Relaxed surfaces of In2IrO6 (P42/mnm)

Miller indices refer to the conventional cell with roughly a = 4.8 Å, c = 9.9 Å. A slab's termination, or an adsorbate's site, needn't be the most stable one. Unless it was free, the lattice is the bulk crystal's, which may come from another functional.

A (103) slab (32 In, 16 Ir and 96 O atoms), relaxed in r2SCAN:
144
Lattice="9.4812 0 0 -4.7425 17.2873 0 0 0 24.3443" pbc="T T F"
O 3.87 0.071 7.22
O 8.611 0.071 7.22
O -1.5 8.712 7.218
O 3.24 8.712 7.218
O -1.268 5.735 7.385
O 3.473 5.735 7.385
O -1.099 14.379 7.381
O 3.642 14.379 7.381
O 3.03 3.082 7.456
O 7.77 3.082 7.456
O -0.66 11.725 7.456
O 4.081 11.725 7.456
In -0.203 1.693 8.213
In 4.538 1.693 8.213
Ir 2.361 4.604 8.187
Ir 7.101 4.604 8.187
In -0.153 7.572 8.192
In 4.587 7.572 8.192
In -2.165 10.335 8.213
In 2.575 10.335 8.213
Ir 0.01 13.246 8.187
Ir 4.751 13.246 8.187
In -2.214 16.212 8.194
In 2.526 16.212 8.194
O 0.821 3.608 8.782
O 5.562 3.608 8.782
O 1.341 6.27 8.837
O 6.081 6.27 8.837
O -3.192 12.252 8.783
O 1.549 12.252 8.783
O -3.711 14.913 8.838
O 1.03 14.913 8.838
O 1.485 0.707 9.097
O 6.226 0.707 9.097
O 0.888 9.35 9.097
O 5.629 9.35 9.097
O 3.026 4.811 9.958
O 7.766 4.811 9.958
O -0.659 13.457 9.956
O 4.082 13.457 9.956
O 3.659 1.923 10.151
O 8.4 1.923 10.151
O -0.853 7.865 10.201
O 3.888 7.866 10.201
O -1.287 10.568 10.151
O 3.453 10.568 10.151
O -1.521 16.505 10.205
O 3.219 16.505 10.205
In -0.031 3.734 10.806
In 4.71 3.734 10.806
In 2.232 6.663 10.761
In 6.973 6.663 10.761
In -2.339 12.375 10.807
In 2.402 12.375 10.807
In 0.138 15.306 10.762
In 4.879 15.306 10.762
Ir 2.306 0.841 10.868
Ir 7.047 0.841 10.868
Ir 0.065 9.484 10.869
Ir 4.805 9.484 10.869
O 1.44 2.44 11.572
O 6.181 2.44 11.572
O 1.413 8.446 11.617
O 6.154 8.446 11.617
O 0.929 11.084 11.572
O 5.669 11.084 11.572
O -3.786 17.091 11.616
O 0.955 17.091 11.616
O 0.777 5.49 11.738
O 5.518 5.49 11.738
O -3.148 14.132 11.74
O 1.592 14.132 11.74
O 3.148 0.943 12.605
O 7.888 0.943 12.605
O -0.778 9.585 12.607
O 3.963 9.585 12.607
O -1.414 6.628 12.727
O 3.327 6.628 12.727
O -0.957 15.271 12.728
O 3.784 15.271 12.728
O -0.929 3.991 12.772
O 3.811 3.991 12.772
O -1.441 12.635 12.772
O 3.3 12.635 12.772
In 2.338 2.7 13.538
In 7.079 2.7 13.538
Ir -0.065 5.59 13.475
Ir 4.675 5.59 13.475
In 0.03 11.341 13.538
In 4.771 11.341 13.538
Ir -2.307 14.234 13.476
Ir 2.434 14.234 13.476
In -2.233 8.411 13.583
In 2.508 8.411 13.583
In -0.141 17.056 13.582
In 4.6 17.056 13.582
O 0.852 7.209 14.143
O 5.593 7.209 14.143
O -3.222 15.857 14.14
O 1.519 15.857 14.14
O 1.287 4.507 14.193
O 6.027 4.507 14.193
O 1.081 13.151 14.193
O 5.822 13.151 14.193
O 0.658 1.618 14.388
O 5.399 1.618 14.388
O 1.714 10.263 14.386
O 6.455 10.263 14.386
O -0.889 5.725 15.247
O 3.852 5.725 15.247
O -1.486 14.368 15.247
O 3.255 14.368 15.247
O 3.71 0.161 15.506
O 8.451 0.161 15.506
O -1.341 8.805 15.507
O 3.399 8.805 15.507
O 3.191 2.822 15.562
O 7.932 2.823 15.562
O -0.822 11.467 15.562
O 3.919 11.467 15.562
In 2.165 4.74 16.131
In 6.905 4.74 16.131
In 0.202 13.382 16.131
In 4.943 13.382 16.131
In -2.529 16.15 16.15
In 2.212 16.15 16.15
Ir -0.011 1.828 16.157
Ir 4.73 1.828 16.157
In 0.153 7.503 16.152
In 4.893 7.503 16.152
Ir -2.361 10.471 16.157
Ir 2.379 10.471 16.157
O 0.659 3.35 16.889
O 5.4 3.35 16.889
O -3.03 11.993 16.888
O 1.71 11.993 16.888
O 1.098 0.696 16.963
O 5.839 0.696 16.963
O 1.267 9.34 16.96
O 6.008 9.34 16.96
O 1.5 6.362 17.126
O 6.24 6.362 17.126
O -3.871 15.004 17.124
O 0.87 15.004 17.124

A (101) slab (24 In, 12 Ir and 72 O atoms), relaxed in r2SCAN:
108
Lattice="9.4812 0 0 -4.7412 10.9117 0 0 0 25.7783" pbc="T T F"
O 1.614 2.353 7.21
O 6.355 2.353 7.21
O 0.761 7.81 7.208
O 5.501 7.81 7.208
O -1.143 4.104 7.259
O 3.597 4.104 7.259
O -1.223 9.557 7.255
O 3.518 9.557 7.256
In 2.521 0.428 7.546
In 7.262 0.428 7.546
In -0.145 5.887 7.543
In 4.596 5.887 7.543
Ir 2.461 3.4 8.545
Ir 7.202 3.4 8.545
O 1.475 5.125 8.49
O 6.216 5.125 8.49
Ir -0.087 8.856 8.544
Ir 4.654 8.856 8.544
O -3.844 10.582 8.49
O 0.896 10.582 8.49
O 3.548 1.805 8.716
O 8.288 1.805 8.716
O -1.171 7.26 8.718
O 3.569 7.26 8.718
O 1.254 2.808 9.852
O 5.995 2.808 9.852
O -1.323 4.483 9.919
O 3.418 4.483 9.918
O 1.122 8.263 9.853
O 5.862 8.263 9.853
O -1.047 9.939 9.916
O 3.694 9.939 9.916
In 0.056 0.872 10.102
In 4.796 0.872 10.102
In -2.425 6.328 10.1
In 2.315 6.328 10.1
O 1.458 0.323 11.499
O 6.199 0.323 11.499
In -0.021 3.843 11.458
In 4.719 3.843 11.458
O 0.916 5.778 11.501
O 5.656 5.778 11.501
In -2.349 9.3 11.455
In 2.392 9.3 11.455
O 3.645 1.947 11.633
O 8.386 1.947 11.633
O -1.271 7.403 11.634
O 3.47 7.403 11.634
O 1.424 3.048 12.783
O 6.164 3.048 12.783
O 0.95 8.502 12.783
O 5.69 8.502 12.783
Ir 2.371 1.337 12.889
Ir 7.112 1.337 12.889
Ir 0.001 6.793 12.889
Ir 4.741 6.793 12.889
O -0.949 5.083 12.996
O 3.792 5.083 12.996
O -1.422 10.537 12.995
O 3.318 10.537 12.995
O 1.097 0.726 14.145
O 5.838 0.726 14.145
O 1.272 6.182 14.144
O 6.013 6.182 14.144
O 3.284 2.351 14.279
O 8.025 2.351 14.279
In 2.35 4.286 14.324
In 7.09 4.285 14.324
O -0.914 7.808 14.277
O 3.826 7.808 14.277
In 0.023 9.742 14.32
In 4.763 9.742 14.32
In -0.054 1.802 15.676
In 4.687 1.802 15.676
In -2.314 7.257 15.678
In 2.426 7.257 15.678
O 1.048 3.646 15.862
O 5.789 3.646 15.862
O -1.12 5.322 15.926
O 3.62 5.323 15.925
O -3.417 9.102 15.86
O 1.324 9.102 15.86
O -1.253 10.777 15.926
O 3.487 10.777 15.926
O 1.195 0.868 17.062
O 5.935 0.868 17.062
O 1.173 6.325 17.06
O 5.913 6.325 17.06
Ir 0.088 4.729 17.234
Ir 4.829 4.729 17.234
Ir -2.46 10.185 17.233
Ir 2.28 10.185 17.233
O -0.895 3.003 17.288
O 3.845 3.003 17.288
O -1.474 8.46 17.288
O 3.266 8.46 17.288
In 2.221 2.245 18.233
In 6.962 2.245 18.233
In 0.146 7.698 18.235
In 4.886 7.698 18.235
O 1.224 4.028 18.523
O 5.965 4.028 18.523
O -3.596 9.481 18.519
O 1.144 9.481 18.519
O 3.128 0.321 18.568
O 7.868 0.321 18.568
O -0.76 5.775 18.57
O 3.981 5.775 18.57

A (102) slab (24 In, 12 Ir and 72 O atoms), relaxed in r2SCAN:
108
Lattice="9.4812 0 0 -0.0012 13.6559 0 0 0 24.771" pbc="T T F"
O 3.563 13.302 7.105
O 8.304 13.302 7.105
O 3.376 10.675 7.651
O 8.117 10.675 7.651
In 4.662 1.224 7.934
In 9.403 1.224 7.934
O 3.79 7.496 8.019
O 8.53 7.496 8.019
O 0.826 3.178 8.173
O 5.566 3.178 8.173
Ir 2.573 12.202 8.23
Ir 7.313 12.202 8.23
O 1.564 0.267 8.644
O 6.304 0.267 8.644
In 4.478 9.216 8.794
In 9.219 9.216 8.794
O 3.44 4.653 8.906
O 8.18 4.653 8.906
O 1.143 11.358 8.99
O 5.884 11.358 8.99
In 2.476 6.592 9.252
In 7.217 6.592 9.252
O 3.784 2.112 9.578
O 8.524 2.112 9.578
Ir 4.732 3.786 9.759
Ir 9.472 3.786 9.759
O 1.502 8.563 9.75
O 6.243 8.563 9.75
O 3.439 12.913 9.768
O 8.18 12.913 9.768
O 0.919 5.526 10.087
O 5.66 5.526 10.087
In 2.285 1.007 10.519
In 7.025 1.007 10.519
O 3.66 10.016 10.532
O 8.4 10.016 10.532
O 1.304 2.933 10.819
O 6.044 2.933 10.819
In -0.001 11.777 10.996
In 4.739 11.777 10.996
O 3.281 7.335 11.12
O 8.022 7.335 11.12
O 3.902 4.308 11.495
O 8.642 4.308 11.495
Ir 2.324 8.977 11.487
Ir 7.064 8.977 11.487
O 0.833 0.013 11.602
O 5.573 0.013 11.602
O 1.453 10.661 11.932
O 6.194 10.661 11.932
In 0.084 6.108 12.051
In 4.825 6.108 12.051
O 3.358 1.442 12.339
O 8.099 1.442 12.339
O 0.984 8.013 12.43
O 5.725 8.013 12.43
In 2.456 3.345 12.723
In 7.197 3.345 12.723
O 3.822 12.45 12.839
O 8.563 12.45 12.839
O 3.201 9.441 13.167
O 7.941 9.441 13.167
Ir 4.699 0.478 13.281
Ir 9.44 0.478 13.281
O 1.532 5.147 13.278
O 6.273 5.147 13.278
O 0.913 2.123 13.654
O 5.653 2.123 13.654
In 2.373 11.333 13.776
In 7.113 11.333 13.776
O 3.673 6.523 13.952
O 8.413 6.523 13.952
O 1.291 13.096 14.237
O 6.032 13.096 14.237
In 4.653 8.449 14.251
In 9.393 8.449 14.251
O 3.294 3.934 14.684
O 8.035 3.934 14.684
O 3.875 0.893 15.019
O 8.616 0.893 15.019
Ir 2.361 5.669 15.012
Ir 7.101 5.669 15.012
O 1.068 10.198 15.001
O 5.809 10.198 15.001
O 1.412 7.343 15.191
O 6.153 7.343 15.191
In 0.105 2.859 15.521
In 4.846 2.859 15.521
O 3.512 11.752 15.781
O 8.253 11.752 15.781
O 1.073 4.8 15.868
O 5.814 4.8 15.868
In 2.111 0.241 15.975
In 6.852 0.241 15.975
O 3.933 9.188 16.125
O 8.674 9.188 16.125
Ir 0.203 10.909 16.538
Ir 4.944 10.909 16.538
O 3.196 6.28 16.597
O 7.937 6.28 16.597
O 1.425 1.961 16.753
O 6.165 1.961 16.753
In 2.29 8.233 16.836
In 7.031 8.233 16.836
O 1.008 12.436 17.115
O 5.748 12.436 17.115
O 1.191 9.809 17.665
O 5.932 9.809 17.665

A (112) slab (16 In, 8 Ir and 48 O atoms, net moment 2 μB), relaxed in r2SCAN with the first 28 atoms held:
72
Lattice="6.7047 0 0 0 11.8967 0 0 0 25.4162" pbc="T T F"
In 0 4.865 10.933
In 0 10.812 10.932
O 0 8.651 10.975
O 2.099 10.942 11.02
O 4.605 10.942 11.02
O 3.352 8.175 11.674
Ir 3.352 0.282 11.864
O 1.484 6.23 11.864
Ir 3.352 6.23 11.864
O 5.221 6.23 11.864
O 3.352 4.286 12.055
O 2.099 1.519 12.708
O 4.605 1.519 12.708
In 0 1.649 12.797
O 0 3.81 12.754
In 0 7.596 12.796
O 0 11.343 13.09
O 3.352 11.126 13.407
In 3.352 2.976 13.702
O 3.352 6.762 13.744
In 3.352 8.923 13.701
O 1.253 9.053 13.789
O 5.452 9.053 13.789
O 0 6.286 14.443
Ir 0 4.342 14.633
O 1.869 4.342 14.633
O 4.836 4.342 14.633
Ir 0 10.29 14.633
O 2.377 5.846 6.83
O 0.141 8.463 7.215
O 6.637 3.043 7.427
In 1.624 4.159 7.548
In 1.192 10.486 7.703
O 3.285 2.968 7.948
O 3.184 10.761 7.979
O 1.161 0.741 8.168
In 3.246 0.926 8.234
In 3.105 6.91 8.326
O 5.331 0.943 8.433
Ir 6.614 2.057 9.043
O 4.662 8.12 8.97
Ir 6.598 8.189 9.031
O 1.89 8.505 8.989
O 6.353 10.168 8.972
O 0.123 6.359 9.246
O 1.25 3.526 9.699
O 5.491 3.36 9.984
O 3.335 5.665 9.967
In 3.446 9.577 9.972
In 3.404 3.498 10.063
O 3.314 1.345 10.354
O 0.081 1.091 10.696
O 6.694 2.394 14.818
O 3.359 1.822 15.484
In 3.343 11.54 15.541
O 5.451 11.519 15.534
O 1.235 11.554 15.516
In 3.383 5.578 15.584
O 3.117 9.413 15.872
O 0.002 9.216 16.143
In 0.174 7.097 16.321
O 0.048 4.838 16.431
In 6.691 1.151 16.471
O 2.271 7.051 16.653
O 4.762 6.899 16.785
O 3.341 4.004 17.115
Ir 3.343 2.19 17.331
Ir 3.647 8.325 17.278
O 3.346 0.35 17.56
O 1.524 2.129 17.6
O 5.164 2.135 17.601
O 3.814 8.979 18.815

A (104) slab (40 In, 20 Ir and 120 O atoms), relaxed in r2SCAN:
180
Lattice="9.4812 0 0 -0.0025 21.358 0 0 0 26.0013" pbc="T T F"
O 3.114 15.753 7.227
O 7.854 15.753 7.227
O 3.578 18.4 7.421
O 8.319 18.4 7.421
O 3.284 0.007 7.667
O 8.025 0.007 7.667
In 4.578 14.519 8.041
In 9.319 14.519 8.041
Ir 2.445 17.247 8.166
Ir 7.186 17.247 8.167
O 4.101 2.965 8.273
O 8.842 2.965 8.273
O 3.687 5.613 8.538
O 8.427 5.613 8.538
O 1.367 13.286 8.505
O 6.108 13.286 8.505
In 4.626 20.126 8.52
In 9.367 20.126 8.52
O 3.823 8.666 8.745
O 8.563 8.666 8.745
O 0.938 16.245 8.72
O 5.678 16.245 8.72
In 2.612 1.483 8.869
In 7.352 1.483 8.869
O 1.479 18.829 8.965
O 6.219 18.829 8.965
Ir 0.042 4.373 9.197
Ir 4.783 4.373 9.197
O 3.209 11.73 9.468
O 7.949 11.73 9.468
O 0.932 0.402 9.637
O 5.672 0.402 9.637
In 2.571 7.315 9.576
In 7.311 7.315 9.576
O 1.57 3.306 9.671
O 6.31 3.306 9.671
O 3.521 14.416 9.795
O 8.261 14.416 9.795
O 3.189 17.282 9.903
O 7.929 17.282 9.903
O 1.074 5.931 10.05
O 5.814 5.931 10.05
In 4.575 10.089 9.955
In 9.315 10.089 9.955
Ir 2.203 13.05 10.251
Ir 6.944 13.05 10.251
O 3.922 20.164 10.545
O 8.662 20.164 10.545
O 1.453 8.887 10.707
O 6.194 8.887 10.707
O 3.497 1.49 10.817
O 8.237 1.49 10.817
O 0.856 11.781 10.808
O 5.597 11.781 10.808
In 4.662 15.949 10.768
In 9.403 15.949 10.768
O 4.104 4.366 10.976
O 8.845 4.366 10.976
In 2.26 18.897 10.991
In 7.001 18.897 10.991
O 1.301 14.471 11.255
O 6.041 14.471 11.255
Ir 0.095 0.319 11.414
Ir 4.836 0.319 11.414
O 3.263 7.346 11.604
O 8.003 7.346 11.604
In 2.435 3.18 11.701
In 7.175 3.18 11.701
O 0.811 17.583 11.799
O 5.551 17.583 11.799
O 3.619 10.044 11.885
O 8.359 10.044 11.885
In 0.179 6.083 12.005
In 4.919 6.083 12.005
O 3.056 12.909 12.013
O 7.796 12.909 12.013
O 1.431 20.555 12.043
O 6.172 20.555 12.043
O 0.961 1.812 12.314
O 5.702 1.812 12.314
Ir 2.314 8.858 12.449
Ir 7.055 8.858 12.449
O 3.725 16.024 12.67
O 8.466 16.024 12.67
In 4.684 11.812 12.783
In 9.424 11.812 12.783
O 1.606 4.78 12.857
O 6.347 4.78 12.857
O 3.379 18.656 12.896
O 8.119 18.656 12.896
O 3.977 0.213 13.145
O 8.717 0.213 13.145
O 1.006 7.698 13.104
O 5.747 7.698 13.104
In 2.314 14.541 13.218
In 7.055 14.541 13.218
O 1.355 10.33 13.329
O 6.096 10.33 13.329
Ir 4.684 17.495 13.55
Ir 9.424 17.495 13.55
O 3.332 3.183 13.687
O 8.073 3.183 13.687
O 3.804 5.797 13.959
O 8.545 5.797 13.959
O 0.685 13.444 13.987
O 5.426 13.444 13.987
In 2.546 20.27 13.996
In 7.287 20.27 13.996
O 1.245 16.308 14.115
O 5.986 16.308 14.115
O 3.18 8.77 14.2
O 7.92 8.77 14.2
In 0.063 1.813 14.3
In 4.804 1.813 14.3
O 0.894 19.003 14.399
O 5.635 19.003 14.399
Ir 2.465 4.675 14.588
Ir 7.206 4.675 14.588
O 3.671 11.882 14.745
O 8.411 11.882 14.745
O 1.735 0.63 15.024
O 6.476 0.63 15.024
In 4.631 7.458 15.008
In 9.372 7.458 15.008
O 1.126 3.505 15.185
O 5.867 3.505 15.185
In 2.291 10.406 15.231
In 7.032 10.406 15.231
O 3.228 14.574 15.193
O 7.968 14.574 15.193
O 3.82 17.467 15.294
O 8.56 17.467 15.294
O 1.555 6.192 15.454
O 6.296 6.192 15.454
Ir 4.574 13.305 15.749
Ir 9.315 13.305 15.749
In 2.203 16.266 16.046
In 6.943 16.266 16.046
O 3.441 20.422 15.952
O 8.182 20.422 15.952
O 0.822 9.07 16.099
O 5.563 9.07 16.099
O 1.149 11.937 16.206
O 5.89 11.937 16.206
O 3.939 1.69 16.329
O 8.68 1.69 16.329
O 3.3 4.592 16.363
O 8.04 4.592 16.363
In 0.196 19.035 16.425
In 4.937 19.035 16.425
O 0.841 14.623 16.533
O 5.582 14.623 16.533
Ir 2.412 0.62 16.804
Ir 7.152 0.62 16.804
O 3.849 7.524 17.033
O 8.59 7.524 17.033
In 0.239 3.51 17.132
In 4.98 3.51 17.132
O 3.309 10.108 17.281
O 8.05 10.108 17.281
O 1.452 17.688 17.257
O 6.192 17.688 17.257
In 2.256 6.23 17.478
In 6.996 6.23 17.478
O 3.738 13.067 17.494
O 8.479 13.067 17.494
O 1.311 20.74 17.461
O 6.051 20.74 17.461
O 1.73 2.028 17.729
O 6.471 2.028 17.729
Ir 0.076 9.107 17.834
Ir 4.816 9.107 17.833
In 2.208 11.834 17.96
In 6.949 11.834 17.96
O 0.914 4.986 18.33
O 5.655 4.986 18.33
O 1.205 7.952 18.582
O 5.945 7.952 18.582
O 0.745 10.601 18.774
O 5.485 10.601 18.774

A (312) slab (32 In, 16 Ir and 96 O atoms), relaxed in r2SCAN:
144
Lattice="11.8972 0 0 -4.3404 12.9478 0 0 0 27.3956" pbc="T T F"
O 5.942 7.329 7.208
O -1.503 6.886 7.255
O 0.919 7.977 7.497
O 0.971 5.309 7.97
In -2.745 8.408 8.219
O 7.856 9.976 8.429
Ir -0.114 6.71 8.461
In 2.58 8.145 8.63
O 0.645 11.306 8.723
O 3.97 6.616 8.769
Ir 5.968 6.797 8.84
O 3.987 3.534 8.949
O 7.93 6.92 8.876
O 7.197 12.482 9.052
O 3.021 12.414 9.228
O 6.434 5.063 9.333
In 2.643 5.044 9.405
O -1.064 8.238 9.371
O 3.281 9.826 9.434
In 5.082 12.346 9.373
O -1.166 5.408 9.525
In -0.814 12.726 9.56
O 2.492 1.568 9.828
In 8.637 5.229 9.875
O 1.38 6.868 9.947
O -2.108 11.178 9.867
Ir 7.812 10.974 10.013
O 6.895 2.023 10.08
Ir 1.928 11.209 10.095
O 5.907 10.631 10.179
O 9.255 3.304 10.331
O 5.839 7.856 10.304
In 5.349 3.597 10.512
In -0.573 3.755 10.728
O 1.554 3.896 10.735
O 0.807 12.587 10.846
O 0.94 9.766 10.897
O 9.333 0.698 10.957
O 8.465 9.346 10.95
In -1.266 9.499 11.024
O 4.106 5.359 11.336
In 4.519 9.494 11.256
O 0.24 1.913 11.44
Ir 8.105 2.116 11.442
Ir 2.184 2.21 11.549
O 8.691 6.37 11.608
O 3.193 11.105 11.613
O 7.803 11.899 11.644
O 4.143 2.486 11.778
O 7.024 3.712 11.933
In 1.312 7.755 11.935
O 3.454 7.881 11.98
O -0.839 7.582 12.136
In 7.355 7.97 12.124
O 2.76 0.469 12.285
In 10.86 0.639 12.531
O -0.711 4.898 12.469
O 7.084 0.953 12.568
In 4.899 0.682 12.652
O 9.488 2.298 12.835
Ir 4.041 6.253 12.917
O 6.006 6.5 12.896
O 5.984 9.469 12.851
O -1.262 10.445 12.87
O 2.094 6.073 13.044
Ir -1.899 6.341 13.062
O 2.023 3.043 13.262
In -2.683 12.012 13.401
O 1.081 11.68 13.53
O 5.423 12.057 13.486
In 3.256 12.022 13.564
O 8.832 7.773 13.687
O 1.176 8.952 13.71
In 6.753 4.704 13.833
O 4.586 4.668 13.911
O 8.928 5.045 13.866
In 0.795 4.713 13.996
O 0.429 0.734 14.134
Ir 0.01 10.384 14.335
O 7.914 10.653 14.353
O -0.627 6.28 14.527
O 4.025 7.256 14.546
O 4.003 10.226 14.501
Ir 5.968 10.473 14.48
O 4.861 1.48 14.561
In 9.45 3.096 14.745
O 7.265 2.824 14.829
In 3.489 3.139 14.866
O -1.177 11.828 14.928
O -0.308 3.309 15.112
In 2.654 8.756 15.273
O -1.05 9.143 15.261
O 6.555 8.845 15.417
O 7.325 0.066 15.464
In 8.697 8.971 15.462
O 10.206 1.292 15.619
Ir 0.268 1.567 15.848
O 2.206 4.826 15.753
O 6.816 5.621 15.784
O 1.317 10.355 15.789
Ir 6.245 1.661 15.955
O 2.212 1.865 15.956
In 5.49 7.231 16.141
O 5.903 11.366 16.06
O 5.016 3.08 16.44
In -0.623 7.226 16.373
O 1.544 7.379 16.447
O 9.069 6.959 16.5
O 9.202 4.138 16.551
In 3.024 0.022 16.669
O -3.442 12.829 16.662
In 9.001 0.181 16.885
O 5.094 0.474 17.066
O 4.169 8.869 17.093
O 4.102 6.095 17.218
O 7.454 1.755 17.317
Ir 8.081 5.517 17.302
Ir 2.197 5.752 17.384
O 0.22 5.547 17.53
O -3.269 9.858 17.45
In 1.372 11.496 17.522
O -0.04 2.21 17.569
In -1.074 4 17.837
O -0.722 11.317 17.872
In 4.926 4.38 18.024
O 6.728 6.9 17.963
O -0.824 8.487 18.026
In 7.365 11.681 17.992
O 3.574 11.663 18.064
O 6.988 4.311 18.169
O 2.812 4.243 18.345
O 10.362 0.244 18.448
O 2.079 9.805 18.521
Ir 4.041 9.929 18.557
O 6.039 10.11 18.628
O 9.364 5.419 18.674
In 7.429 8.58 18.767
Ir -1.774 10.016 18.936
O 2.153 6.75 18.968
In 0.856 8.317 19.178
O -2.859 11.417 19.426
O -2.808 8.749 19.9
O -0.385 9.839 20.142
O 4.067 9.396 20.189

A (312) slab (32 In, 16 Ir and 96 O atoms), relaxed in r2SCAN with the first 62 atoms held:
144
Lattice="11.8972 0 0 -4.3404 12.9478 0 0 0 27.573" pbc="T T F"
O 7.892 3.634 11.537
O 7.838 6.608 11.471
Ir 0 3.471 11.636
Ir 5.949 3.471 11.636
O 0.651 7.649 11.56
O 4.005 3.308 11.735
O 6.906 12.24 11.711
O 4.059 0.333 11.8
In -0.803 9.147 12.119
In 5.144 9.148 12.118
O 7.307 9.183 12.097
O -1.238 4.842 12.271
O 2.942 8.896 12.27
O 10.844 2.15 12.435
O 3.127 6.204 12.435
In 2.693 1.899 12.587
O 6.48 1.863 12.609
In 8.643 1.899 12.587
O -2.17 10.713 12.905
O -2.116 7.739 12.971
O 2.54 11.754 12.994
O 1.238 3.397 13.145
Ir 1.889 7.576 13.07
Ir 7.838 7.576 13.07
O 5.949 4.438 13.234
O 5.895 7.412 13.169
O 1.639 0.34 13.531
In 5.426 0.304 13.552
In 11.373 0.305 13.552
O 9.172 0.053 13.704
O 0.651 8.947 13.704
O 0.836 6.255 13.869
O 5.016 10.309 13.869
In -1.365 6.003 14.021
In 4.582 6.004 14.021
O 8.369 5.968 14.042
O 4.059 1.87 14.339
O 8.77 2.911 14.428
O -0.227 11.844 14.405
Ir -2.17 11.68 14.503
Ir 3.778 11.68 14.503
O 3.127 7.502 14.579
O 7.784 11.517 14.602
O 7.838 8.543 14.668
In 1.365 4.41 14.986
O 3.528 4.445 14.964
In 7.315 4.409 14.986
O 6.881 0.104 15.138
O -0.836 4.158 15.138
O 11.246 1.466 15.302
O 2.725 10.36 15.303
O -1.639 10.073 15.476
In 0.524 10.108 15.455
In 6.471 10.109 15.454
O 6.003 3.001 15.838
O 5.949 5.975 15.773
Ir 4.059 2.837 15.937
Ir 10.008 2.837 15.937
O -1.238 7.016 15.862
O 2.116 2.674 16.036
O 5.016 11.607 16.013
O -2.17 12.647 16.102
O -2.168 7.007 7.277
O 2.39 8.346 7.306
O 4.794 9.445 7.675
O -2.998 9.552 7.797
O 4.868 6.803 8.144
In 6.764 9.498 8.155
In 0.967 9.729 8.294
O -0.245 11.373 8.531
O -0.332 8.201 8.573
Ir 3.722 8.155 8.575
Ir -2.35 8.008 8.654
O 4.439 12.505 8.723
O 7.639 7.658 8.782
O 3.402 0.885 9.215
O 11.13 0.675 9.368
In 1.29 0.743 9.499
In 7.284 0.954 9.522
O 2.592 6.714 9.453
O 2.632 9.57 9.481
O 6.948 10.979 9.537
O -1.646 6.369 9.685
In 0.479 6.598 9.776
O 6.065 2.585 9.998
In 6.272 6.704 9.984
O 1.649 12.44 10.049
O -1.124 3.502 10.189
O 5.011 8.311 10.182
Ir -0.322 12.293 10.155
Ir 5.66 12.383 10.153
O -2.241 8.899 10.28
O -2.226 11.957 10.295
O 5.332 5.036 10.574
O 1.12 4.78 10.663
In 3.199 5.07 10.709
O 8.857 0.842 10.848
In 9.207 5.065 10.848
O 1.291 2.15 10.981
O 4.631 11.07 11.018
O 0.274 10.625 11.064
In -3.581 10.717 11.22
In 2.436 10.749 11.188
In -2.648 8.539 16.353
In 3.232 8.507 16.385
O 5.393 8.632 16.51
O 8.717 4.158 16.592
O 1.037 8.186 16.555
In 0.801 1.243 16.725
O 1.151 5.466 16.725
In 6.809 1.238 16.864
O 8.888 1.528 16.91
O 4.676 1.272 16.999
O 7.894 7.299 17.278
O 7.909 10.358 17.293
O -0.765 2.806 17.384
Ir 0.007 6.873 17.42
Ir 5.99 6.963 17.418
O 0.656 10.944 17.392
O 4.019 6.816 17.524
O 3.943 3.723 17.575
In -0.604 12.552 17.589
In 5.189 12.658 17.797
O 7.313 12.887 17.888
O -1.28 8.277 18.036
In 2.724 5.354 18.05
In 8.718 5.565 18.075
O 3.035 9.686 18.092
O 3.076 12.542 18.12
O -1.122 5.633 18.205
O 6.606 5.423 18.358
O -1.971 11.599 18.791
O 1.229 6.751 18.85
Ir 8.018 11.248 18.919
O 5.913 7.883 19.043
Ir 1.946 11.101 18.998
O 6 11.055 19
In 4.701 9.527 19.278
In -1.096 9.758 19.417
O 0.8 12.454 19.429
O -3.231 9.704 19.776
O 0.874 9.811 19.899
O 3.278 10.91 20.266
O -4.062 12.249 20.296
